Relaxed surfaces of AlN (P63mc)

Miller indices refer to the conventional cell with roughly a = 3.1 Å, c = 5.0 Å. A slab's termination, or an adsorbate's site, needn't be the most stable one. Unless it was free, the lattice is the bulk crystal's, which may come from another functional.

A (10-10) slab (12 Al and 12 N atoms), relaxed in r2SCAN+rVV10:
24
Lattice="3.1036 0 0 0 4.9727 0 0 0 28.2549" pbc="T T F"
N 1.552 1.871 7.01
Al 1.552 0.122 7.211
Al 0 2.455 7.775
N 0 4.354 7.851
Al 0 0.01 9.688
N 0 1.895 9.651
Al 1.552 2.473 10.53
N 1.552 4.378 10.545
N 1.552 1.895 12.336
Al 1.552 4.972 12.343
Al 0 2.482 13.228
N 0 4.38 13.232
N 0 1.894 15.023
Al 0 4.968 15.027
Al 1.552 2.485 15.912
N 1.552 4.381 15.919
N 1.552 1.891 17.709
Al 1.552 4.96 17.725
Al 0 2.496 18.567
N 0 4.382 18.604
N 0 1.868 20.404
Al 0 4.941 20.48
Al 1.552 2.609 21.044
N 1.552 4.358 21.245

A (11-20) slab (14 Al and 14 N atoms), relaxed in r2SCAN+rVV10:
28
Lattice="4.9727 0 0 0 5.3756 0 0 0 23.2308" pbc="T T F"
N 1.856 0.897 6.973
N 4.342 4.479 6.973
Al 0.088 0.737 7.143
Al 2.575 4.638 7.143
Al 2.472 1.805 8.463
N 4.369 1.791 8.504
N 1.883 3.585 8.504
Al 4.959 3.571 8.463
N 1.897 0.906 10.059
Al 4.969 0.89 10.074
Al 2.483 4.485 10.074
N 4.383 4.47 10.059
Al 2.481 1.793 11.615
N 4.379 1.791 11.615
N 1.892 3.585 11.615
Al 4.967 3.582 11.615
N 1.897 0.906 13.172
Al 4.969 0.89 13.157
Al 2.483 4.485 13.157
N 4.383 4.47 13.172
N 4.369 1.791 14.727
N 1.883 3.585 14.727
Al 2.472 1.805 14.767
Al 4.959 3.571 14.767
Al 0.088 0.737 16.088
Al 2.575 4.638 16.088
N 1.856 0.897 16.258
N 4.342 4.479 16.258

A (21-30) slab (22 Al and 22 N atoms), relaxed in r2SCAN+rVV10:
44
Lattice="4.9727 0 0 0 8.2114 0 0 0 24.4176" pbc="T T F"
N 1.857 6.417 6.966
Al 0.097 6.291 7.163
N 4.341 4.664 7.323
Al 2.574 4.855 7.461
N 1.868 1.171 8.008
Al 0.109 1.095 8.201
Al 2.455 7.66 8.205
N 4.36 7.618 8.266
N 1.883 4.083 8.997
Al 4.962 4.068 8.957
Al 2.471 2.32 9.294
N 4.364 2.328 9.346
N 1.898 7.033 9.988
Al 4.972 7.013 10.023
Al 2.479 5.278 10.348
N 4.38 5.258 10.339
N 1.894 1.765 11.032
Al 0.001 1.758 11.053
Al 2.475 0 11.343
N 4.381 8.204 11.358
N 1.89 4.69 12.035
Al 4.967 4.691 12.039
Al 2.481 2.934 12.379
N 4.377 2.935 12.383
N 1.895 7.632 13.06
Al 4.962 7.625 13.074
Al 2.487 5.867 13.365
N 4.38 5.859 13.385
Al 4.965 2.347 14.07
N 1.894 2.367 14.079
Al 2.486 0.612 14.395
N 4.384 0.592 14.43
N 1.877 5.296 15.072
Al 4.958 5.305 15.124
N 4.369 3.542 15.421
Al 2.476 3.557 15.46
N 1.874 0.007 16.152
Al 2.596 6.53 16.217
Al 4.942 8.176 16.213
N 4.355 6.454 16.41
Al 0.087 2.77 16.956
N 1.854 2.961 17.094
Al 2.584 1.333 17.254
N 4.343 1.208 17.451
